Relaxed structures from a DFT study of Rh on Ta's site at the 1/2⟨111⟩ edge dislocation in Ta (Im-3m)

They can include metastable forms and reference structures, such as a clean host or a free molecule. Learned potentials proposed many of the starting structures, and made any amorphous part.

The defect in the dipole's cell (RhTa413), relaxed in PBEsol with the first 232 atoms held:
414
Lattice="32.7401 0 0 0.522 27.8847 -2.6796 0 0 8.0389" pbc="T T T"
Ta 25.494 17.116 -1.394
Ta 26.711 21.93 -1.378
Ta 26.803 26.438 -1.357
Ta 23.833 26.528 -1.364
Ta 3.021 26.77 -1.357
Ta 28.187 17.083 -1.33
Ta 30.885 17.22 -1.304
Ta 0.838 17.426 -1.303
Ta 29.965 21.97 -1.281
Ta 33.022 22.151 -1.322
Ta 29.767 26.477 -1.339
Ta 32.755 26.607 -1.344
Ta 24.707 19.549 -0.19
Ta 6.184 5.792 -0.051
Ta 9.29 5.956 -0.074
Ta 5.526 10.532 -0.064
Ta 27.271 0.84 -0.009
Ta 24.329 0.877 -0.025
Ta 30.217 0.892 0.003
Ta 0.45 1.016 0.001
Ta 21.366 0.99 -0.026
Ta 3.452 1.175 -0.011
Ta 24.4 5.441 -0.013
Ta 27.278 5.415 -0.011
Ta 30.16 5.448 -0.01
Ta 0.31 5.53 -0.017
Ta 21.514 5.519 -0.007
Ta 3.221 5.647 -0.031
Ta 18.609 5.633 0.006
Ta 15.654 5.775 0.022
Ta 24.496 10.09 -0.008
Ta 27.282 10.057 -0.012
Ta 30.071 10.093 -0.016
Ta 21.73 10.191 0.004
Ta 32.836 10.195 -0.029
Ta 2.827 10.346 -0.049
Ta 18.999 10.337 0.022
Ta 27.287 14.749 -0.013
Ta 24.538 14.805 -0.042
Ta 30.036 14.803 0.017
Ta 32.749 14.962 0.012
Ta 27.296 19.495 -0.019
Ta 25.784 24.198 -0.024
Ta 28.8 24.193 -0.001
Ta 31.823 24.31 0.005
Ta 2.1 24.481 -0.013
Ta 12.561 5.95 0.053
Ta 32.509 19.768 0.077
Ta 29.882 19.544 0.167
Ta 7.46 8.271 1.176
Ta 10.058 8.4 1.231
Ta 26.304 3.124 1.326
Ta 29.222 3.143 1.336
Ta 23.382 3.18 1.318
Ta 32.152 3.226 1.341
Ta 20.44 3.291 1.316
Ta 2.375 3.358 1.334
Ta 17.459 3.445 1.331
Ta 5.379 3.523 1.317
Ta 14.437 3.62 1.349
Ta 8.407 3.675 1.308
Ta 11.422 3.705 1.332
Ta 26.337 7.727 1.329
Ta 29.168 7.74 1.324
Ta 23.509 7.775 1.338
Ta 31.992 7.807 1.313
Ta 2.052 7.918 1.29
Ta 4.8 8.064 1.252
Ta 26.363 12.407 1.323
Ta 29.122 12.422 1.332
Ta 23.611 12.481 1.321
Ta 31.87 12.525 1.331
Ta 1.853 12.686 1.319
Ta 26.391 17.084 1.301
Ta 24.613 21.978 1.26
Ta 27.791 26.436 1.332
Ta 24.826 26.488 1.315
Ta 30.761 26.514 1.341
Ta 1.018 26.662 1.331
Ta 20.7 7.869 1.353
Ta 17.931 8 1.388
Ta 15.235 8.176 1.435
Ta 29.084 17.113 1.366
Ta 31.781 17.29 1.379
Ta 1.737 17.488 1.371
Ta 27.856 21.93 1.352
Ta 31.011 22.037 1.38
Ta 1.268 22.199 1.351
Ta 12.629 8.385 1.503
Ta 25.575 19.501 2.494
Ta 4.202 5.692 2.644
Ta 7.202 5.856 2.614
Ta 10.363 5.958 2.646
Ta 1.011 10.242 2.645
Ta 3.728 10.404 2.624
Ta 6.424 10.602 2.617
Ta 25.45 14.774 2.645
Ta 23.775 24.265 2.647
Ta 28.251 0.848 2.677
Ta 22.357 0.944 2.652
Ta 25.311 0.855 2.658
Ta 31.204 0.927 2.684
Ta 1.449 1.067 2.677
Ta 4.454 1.229 2.664
Ta 25.359 5.426 2.667
Ta 28.238 5.42 2.67
Ta 22.477 5.488 2.669
Ta 31.122 5.47 2.668
Ta 1.277 5.566 2.659
Ta 19.581 5.592 2.681
Ta 16.645 5.724 2.694
Ta 13.601 5.907 2.734
Ta 25.423 10.071 2.669
Ta 28.213 10.061 2.667
Ta 30.996 10.12 2.661
Ta 22.649 10.151 2.679
Ta 19.905 10.285 2.695
Ta 28.207 14.755 2.678
Ta 30.944 14.846 2.698
Ta 0.909 15.026 2.688
Ta 0.666 19.828 2.743
Ta 26.79 24.183 2.664
Ta 29.805 24.215 2.688
Ta 32.833 24.369 2.678
Ta 28.145 19.488 2.77
Ta 30.743 19.623 2.818
Ta 8.321 8.349 3.827
Ta 5.696 8.124 3.917
Ta 25.653 21.937 3.944
Ta 27.276 3.122 4.009
Ta 21.424 3.248 3.995
Ta 24.357 3.154 4
Ta 30.196 3.165 4.017
Ta 0.395 3.265 4.02
Ta 3.371 3.411 4.008
Ta 18.457 3.39 4.005
Ta 6.389 3.582 3.99
Ta 15.448 3.561 4.022
Ta 9.412 3.696 3.997
Ta 12.428 3.689 4.02
Ta 27.281 7.724 4.008
Ta 0.189 7.84 3.988
Ta 21.633 7.833 4.026
Ta 24.45 7.754 4.015
Ta 30.111 7.757 4.001
Ta 2.975 7.963 3.957
Ta 10.906 8.393 4.021
Ta 24.526 12.447 4
Ta 27.283 12.402 4.006
Ta 30.04 12.447 4.013
Ta 21.789 12.573 4.006
Ta 32.78 12.575 4.008
Ta 2.755 12.745 3.994
Ta 27.288 17.072 4.005
Ta 24.593 17.164 3.961
Ta 32.027 22.1 4.046
Ta 28.777 26.449 4.018
Ta 25.816 26.456 3.996
Ta 22.84 26.574 3.997
Ta 31.755 26.557 4.019
Ta 2.019 26.716 4.007
Ta 18.849 7.953 4.055
Ta 16.126 8.109 4.093
Ta 29.986 17.161 4.052
Ta 32.679 17.36 4.059
Ta 28.924 21.933 4.071
Ta 13.497 8.335 4.184
Ta 26.445 19.487 5.234
Ta 26.291 0.843 5.343
Ta 23.344 0.906 5.332
Ta 20.37 1.039 5.337
Ta 26.318 5.417 5.347
Ta 29.198 5.43 5.35
Ta 23.439 5.462 5.347
Ta 32.085 5.498 5.346
Ta 2.246 5.605 5.333
Ta 5.189 5.74 5.317
Ta 8.249 5.922 5.276
Ta 26.352 10.06 5.348
Ta 29.143 10.073 5.346
Ta 31.918 10.155 5.336
Ta 1.921 10.292 5.318
Ta 4.627 10.466 5.299
Ta 23.631 14.848 5.316
Ta 26.367 14.756 5.335
Ta 24.78 24.224 5.327
Ta 29.233 0.866 5.36
Ta 32.195 0.968 5.363
Ta 2.45 1.121 5.352
Ta 20.549 5.554 5.356
Ta 17.63 5.677 5.368
Ta 14.644 5.837 5.394
Ta 11.507 5.959 5.377
Ta 23.571 10.117 5.355
Ta 20.815 10.236 5.369
Ta 29.124 14.773 5.369
Ta 31.848 14.901 5.376
Ta 1.809 15.088 5.364
Ta 27.793 24.181 5.35
Ta 30.811 24.254 5.37
Ta 1.099 24.425 5.352
Ta 29.014 19.499 5.517
Ta 31.619 19.701 5.46
Ta 9.189 8.391 6.52
Ta 3.892 8.011 6.624
Ta 6.586 8.191 6.572
Ta 25.331 3.135 6.682
Ta 28.249 3.129 6.692
Ta 22.405 3.211 6.675
Ta 31.172 3.193 6.699
Ta 1.382 3.31 6.697
Ta 19.451 3.338 6.679
Ta 4.373 3.466 6.682
Ta 16.456 3.501 6.696
Ta 7.401 3.637 6.664
Ta 10.419 3.708 6.684
Ta 13.432 3.663 6.708
Ta 25.393 7.737 6.691
Ta 28.225 7.728 6.686
Ta 22.569 7.802 6.701
Ta 31.052 7.78 6.677
Ta 1.123 7.877 6.66
Ta 19.771 7.909 6.722
Ta 25.444 12.422 6.681
Ta 28.203 12.407 6.689
Ta 22.698 12.524 6.682
Ta 30.956 12.482 6.692
Ta 0.948 12.629 6.683
Ta 3.656 12.804 6.67
Ta 17.023 8.051 6.76
Ta 14.357 8.252 6.83
Ta 11.758 8.401 6.805
Ta 22.8 17.295 -1.402
Ta 20.104 17.493 -1.396
Ta 17.38 17.658 -1.381
Ta 14.643 17.762 -1.354
Ta 11.869 17.852 -1.361
Ta 23.566 22.047 -1.4
Ta 20.573 22.209 -1.375
Ta 17.648 22.327 -1.366
Ta 9.03 22.447 -1.352
Ta 11.901 22.437 -1.364
Ta 20.838 26.682 -1.353
Ta 6.019 26.92 -1.369
Ta 8.981 27.018 -1.367
Ta 3.548 17.6 -1.321
Ta 6.294 17.74 -1.337
Ta 9.081 17.823 -1.347
Ta 3.227 22.285 -1.336
Ta 6.133 22.389 -1.347
Ta 14.775 22.428 -1.346
Ta 17.839 26.844 -1.34
Ta 11.92 27.037 -1.348
Ta 14.864 26.973 -1.335
Ta 8.221 10.732 -0.057
Ta 22.076 19.776 -0.1
Ta 19.352 19.934 -0.065
Ta 16.563 20.051 -0.052
Ta 18.371 1.146 -0.013
Ta 6.457 1.332 -0.025
Ta 15.369 1.308 -0.001
Ta 9.435 1.437 -0.023
Ta 12.394 1.426 0
Ta 16.3 10.523 0.037
Ta 13.612 10.724 0.035
Ta 10.918 10.819 -0.008
Ta 21.823 14.966 -0.038
Ta 2.712 15.147 0.001
Ta 19.125 15.148 -0.026
Ta 5.428 15.32 -0.011
Ta 16.418 15.314 -0.008
Ta 8.169 15.446 -0.017
Ta 10.926 15.502 -0.012
Ta 13.677 15.453 -0.006
Ta 2.494 19.928 0.039
Ta 5.287 20.051 0.012
Ta 8.112 20.131 -0.003
Ta 13.745 20.131 -0.041
Ta 10.926 20.161 0.012
Ta 22.761 24.322 -0.027
Ta 19.749 24.494 -0.008
Ta 5.08 24.623 -0.024
Ta 16.785 24.64 0.006
Ta 8.021 24.72 -0.023
Ta 10.943 24.748 -0.018
Ta 13.847 24.718 -0.007
Ta 20.882 12.627 1.331
Ta 18.176 12.801 1.345
Ta 4.557 12.867 1.307
Ta 7.264 13.047 1.298
Ta 10.002 13.138 1.316
Ta 23.694 17.225 1.28
Ta 21.002 17.432 1.28
Ta 18.294 17.605 1.296
Ta 15.548 17.747 1.313
Ta 7.219 17.773 1.34
Ta 10.005 17.837 1.333
Ta 12.785 17.83 1.327
Ta 21.559 22.16 1.301
Ta 4.198 22.324 1.338
Ta 18.616 22.292 1.312
Ta 7.099 22.416 1.331
Ta 12.85 22.441 1.329
Ta 15.715 22.389 1.324
Ta 9.987 22.459 1.328
Ta 21.838 26.625 1.322
Ta 4.024 26.823 1.319
Ta 18.835 26.789 1.336
Ta 15.851 26.938 1.347
Ta 7.011 26.961 1.311
Ta 9.962 27.037 1.316
Ta 12.899 27.023 1.338
Ta 15.477 12.987 1.358
Ta 12.756 13.124 1.351
Ta 4.459 17.652 1.353
Ta 9.123 10.779 2.63
Ta 22.726 14.903 2.638
Ta 20.024 15.091 2.649
Ta 22.968 19.71 2.558
Ta 20.267 19.886 2.603
Ta 17.492 20.015 2.643
Ta 14.699 20.108 2.636
Ta 19.371 1.094 2.662
Ta 16.369 1.256 2.674
Ta 7.451 1.375 2.653
Ta 10.421 1.45 2.664
Ta 13.384 1.396 2.68
Ta 17.198 10.457 2.713
Ta 14.509 10.663 2.716
Ta 11.816 10.806 2.696
Ta 3.615 15.207 2.677
Ta 17.319 15.263 2.666
Ta 6.338 15.368 2.666
Ta 14.592 15.421 2.676
Ta 9.082 15.467 2.661
Ta 11.845 15.494 2.674
Ta 3.418 19.973 2.707
Ta 6.221 20.084 2.689
Ta 9.051 20.148 2.694
Ta 11.883 20.158 2.691
Ta 20.747 24.438 2.665
Ta 3.099 24.532 2.662
Ta 17.762 24.59 2.68
Ta 6.063 24.663 2.654
Ta 8.988 24.748 2.655
Ta 11.911 24.748 2.672
Ta 14.817 24.691 2.681
Ta 19.077 12.742 4.02
Ta 5.457 12.931 3.983
Ta 16.376 12.927 4.034
Ta 8.171 13.087 3.979
Ta 10.921 13.146 4.009
Ta 13.666 13.092 4.037
Ta 21.901 17.365 3.958
Ta 2.64 17.547 4.045
Ta 19.202 17.553 3.97
Ta 5.375 17.696 4.027
Ta 16.46 17.704 3.989
Ta 8.147 17.802 4.02
Ta 10.919 17.825 4.004
Ta 13.699 17.819 4.014
Ta 22.553 22.11 3.972
Ta 2.252 22.243 4.028
Ta 19.591 22.25 3.987
Ta 5.166 22.361 4.014
Ta 8.06 22.437 4.012
Ta 13.797 22.415 4.021
Ta 16.674 22.356 4.001
Ta 10.925 22.477 4.002
Ta 19.837 26.734 4.012
Ta 5.022 26.874 3.994
Ta 16.841 26.891 4.025
Ta 7.995 26.997 3.992
Ta 10.941 27.04 4.004
Ta 13.88 27.003 4.021
Ta 23.844 19.632 5.202
Ta 17.371 1.202 5.35
Ta 5.457 1.284 5.338
Ta 8.446 1.411 5.334
Ta 7.321 10.673 5.3
Ta 10.021 10.809 5.326
Ta 20.924 15.029 5.325
Ta 18.222 15.209 5.338
Ta 7.254 15.413 5.344
Ta 10.009 15.492 5.348
Ta 21.178 19.836 5.271
Ta 18.419 19.976 5.309
Rh 12.813 20.147 5.345
Ta 15.604 20.081 5.326
Ta 21.752 24.383 5.338
Ta 4.092 24.58 5.338
Ta 7.045 24.693 5.337
Ta 9.973 24.746 5.343
Ta 11.408 1.446 5.354
Ta 14.377 1.355 5.36
Ta 18.096 10.395 5.388
Ta 15.403 10.592 5.397
Ta 12.712 10.775 5.39
Ta 4.52 15.264 5.353
Ta 15.503 15.372 5.351
Ta 12.763 15.482 5.354
Ta 1.577 19.88 5.411
Ta 4.35 20.014 5.378
Ta 7.172 20.111 5.362
Ta 10.014 20.155 5.357
Ta 18.751 24.543 5.355
Ta 12.878 24.729 5.352
Ta 15.791 24.662 5.359
Ta 19.98 12.683 6.694
Ta 17.278 12.859 6.708
Ta 6.359 12.993 6.659
Ta 14.575 13.045 6.718
Ta 9.086 13.121 6.665
Ta 11.84 13.142 6.699

The defect in the perfect supercell (RhTa215), relaxed in PBEsol with the first 40 atoms held:
216
Lattice="22.7373 0 0 11.3687 20.8855 4.0194 0 0 8.0389" pbc="T T T"
Ta 14.211 0 0
Ta 15.158 0 2.68
Ta 15.158 9.283 2.68
Ta 9.474 13.924 2.68
Ta 12.316 13.924 2.68
Ta 15.158 13.924 2.68
Ta 18 13.924 2.68
Ta 14.211 2.321 4.019
Ta 14.211 6.962 4.019
Ta 14.211 11.603 4.019
Ta 22.737 16.244 4.019
Ta 25.58 16.244 4.019
Ta 28.422 16.244 4.019
Ta 13.263 0 5.359
Ta 13.263 9.283 5.359
Ta 10.421 13.924 5.359
Ta 13.263 13.924 5.359
Ta 16.106 13.924 5.359
Ta 18.948 13.924 5.359
Ta 24.632 18.565 5.359
Ta 27.474 18.565 5.359
Ta 12.316 11.603 6.699
Ta 15.158 11.603 6.699
Ta 20.843 16.244 6.699
Ta 23.685 16.244 6.699
Ta 26.527 16.244 6.699
Ta 29.369 16.244 6.699
Ta 14.211 9.283 8.039
Ta 11.369 13.924 8.039
Ta 14.211 13.924 8.039
Ta 17.053 13.924 8.039
Ta 25.58 18.565 8.039
Ta 13.263 11.603 9.379
Ta 16.106 11.603 9.379
Ta 21.79 16.244 9.379
Ta 24.632 16.244 9.379
Ta 27.474 16.244 9.379
Ta 30.316 16.244 9.379
Ta 23.685 18.565 10.719
Ta 26.527 18.565 10.719
Ta 17.056 0.002 0.001
Ta 19.901 0.005 0.002
Ta 1.907 2.348 1.33
Ta 4.743 2.312 1.35
Ta 7.569 2.325 1.335
Ta 10.416 2.321 1.338
Ta 13.263 2.322 1.338
Ta 16.108 2.321 1.341
Ta 18.955 2.325 1.343
Ta 21.808 2.331 1.341
Ta 4.743 6.966 1.345
Ta 13.264 6.961 1.339
Ta 16.108 6.961 1.341
Ta 18.955 6.959 1.342
Ta 21.807 6.953 1.34
Ta 0.952 0.016 2.677
Ta 3.785 0.016 2.679
Ta 6.634 -0.001 2.686
Ta 9.472 0.001 2.68
Ta 12.314 0.001 2.679
Ta 18.005 0.003 2.679
Ta 20.848 0.004 2.679
Ta 3.781 4.64 2.659
Ta 6.62 4.64 2.66
Ta 9.468 4.641 2.674
Ta 12.313 4.641 2.678
Ta 15.159 4.641 2.679
Ta 18.009 4.643 2.684
Ta 20.859 4.641 2.679
Ta 23.686 4.64 2.699
Ta 6.634 9.284 2.683
Ta 9.472 9.281 2.68
Ta 12.314 9.281 2.679
Ta 18.004 9.281 2.68
Ta 20.848 9.28 2.679
Ta 23.692 9.264 2.675
Ta 26.526 9.267 2.677
Ta 20.843 13.924 2.679
Ta 23.686 13.92 2.68
Ta 26.526 13.92 2.679
Ta 29.367 13.921 2.681
Ta 2.842 2.338 4.02
Ta 5.671 2.331 4.02
Ta 8.517 2.323 4.016
Ta 11.365 2.322 4.018
Ta 17.057 2.323 4.02
Ta 19.905 2.324 4.022
Ta 22.749 2.331 4.021
Ta 25.58 6.944 4.019
Ta 5.673 6.951 4.018
Ta 8.517 6.958 4.017
Ta 11.364 6.96 4.019
Ta 17.057 6.961 4.021
Ta 19.905 6.96 4.023
Ta 22.75 6.951 4.019
Ta 8.523 11.601 4.019
Ta 11.367 11.602 4.02
Ta 17.054 11.603 4.019
Ta 19.898 11.601 4.019
Ta 22.739 11.599 4.017
Ta 25.58 11.593 4.019
Ta 28.419 11.599 4.021
Ta 11.369 16.247 4.019
Ta 14.21 16.249 4.019
Ta 17.051 16.248 4.02
Ta 19.894 16.246 4.02
Ta 31.264 16.245 4.019
Ta 4.736 4.643 5.34
Ta 1.896 0.015 5.361
Ta 4.729 0.019 5.364
Ta 7.574 0.003 5.36
Ta 10.418 0.002 5.359
Ta 16.108 0.002 5.359
Ta 18.95 0.001 5.359
Ta 21.788 -0.001 5.356
Ta 7.562 4.641 5.36
Ta 10.413 4.64 5.355
Ta 13.263 4.641 5.359
Ta 16.108 4.642 5.36
Ta 18.954 4.642 5.365
Ta 21.802 4.642 5.379
Ta 24.642 4.642 5.38
Ta 7.574 9.278 5.36
Ta 10.417 9.28 5.36
Ta 16.108 9.282 5.36
Ta 18.95 9.282 5.359
Ta 21.788 9.284 5.354
Ta 24.637 9.267 5.36
Ta 27.469 9.266 5.362
Ta 7.579 13.924 5.36
Ta 21.792 13.922 5.358
Ta 24.633 13.92 5.36
Ta 27.475 13.92 5.359
Ta 10.424 18.569 5.358
Ta 13.264 18.574 5.359
Ta 16.104 18.573 5.361
Ta 18.946 18.566 5.361
Ta 21.789 18.566 5.359
Ta 30.318 18.567 5.359
Ta 6.614 2.329 6.699
Ta 9.467 2.324 6.697
Ta 12.314 2.321 6.698
Ta 15.158 2.322 6.699
Ta 18.007 2.322 6.701
Ta 20.854 2.327 6.705
Ta 23.678 2.316 6.694
Ta 3.777 2.35 6.713
Ta 3.777 6.935 6.709
Ta 6.614 6.951 6.698
Ta 9.467 6.957 6.697
Ta 12.314 6.962 6.698
Ta 15.158 6.961 6.7
Ta 18.006 6.962 6.701
Ta 20.853 6.957 6.705
Ta 23.679 6.97 6.69
Ta 6.629 11.598 6.7
Ta 9.472 11.602 6.699
Ta 18.001 11.602 6.699
Ta 20.844 11.601 6.697
Ta 23.687 11.595 6.698
Ta 26.526 11.594 6.699
Ta 9.474 16.244 6.699
Ta 12.316 16.248 6.699
Ta 15.157 16.248 6.698
Ta 17.999 16.246 6.7
Ta 0.007 0.012 8.04
Ta 2.841 0.022 8.039
Ta 5.676 0.012 8.04
Ta 8.522 0.004 8.038
Ta 11.367 0.002 8.038
Rh 2.841 4.64 8.038
Ta 5.65 4.639 8.035
Ta 8.51 4.64 8.036
Ta 11.364 4.641 8.036
Ta 14.211 4.641 8.039
Ta 17.058 4.642 8.041
Ta 19.912 4.642 8.042
Ta 22.77 4.643 8.043
Ta 5.678 9.27 8.038
Ta 8.521 9.277 8.037
Ta 11.366 9.28 8.038
Ta 17.055 9.281 8.04
Ta 19.9 9.279 8.04
Ta 22.746 9.27 8.039
Ta 25.58 9.261 8.038
Ta 8.526 13.923 8.04
Ta 19.896 13.922 8.038
Ta 22.739 13.92 8.039
Ta 25.58 13.919 8.039
Ta 28.421 13.921 8.04
Ta 11.371 18.569 8.037
Ta 14.211 18.575 8.039
Ta 17.051 18.569 8.041
Ta 19.893 18.567 8.039
Ta 22.736 18.565 8.04
Ta 28.423 18.566 8.038
Ta 31.267 18.567 8.039
Ta 24.645 6.932 9.365
Ta 7.568 6.956 9.373
Ta 10.415 6.96 9.377
Ta 7.578 11.602 9.378
Ta 10.421 11.602 9.379
Ta 18.951 11.602 9.379
Ta 21.794 11.598 9.376
Ta 24.634 11.594 9.378
Ta 27.473 11.595 9.379
Ta 10.423 16.247 9.378
Ta 13.264 16.248 9.379
Ta 16.104 16.248 9.379
Ta 18.947 16.244 9.379
Ta 12.317 18.573 10.718
Ta 15.157 18.574 10.719
Ta 17.997 18.57 10.721
Ta 20.84 18.566 10.719
Ta 29.369 18.566 10.718
Ta 32.212 18.566 10.72
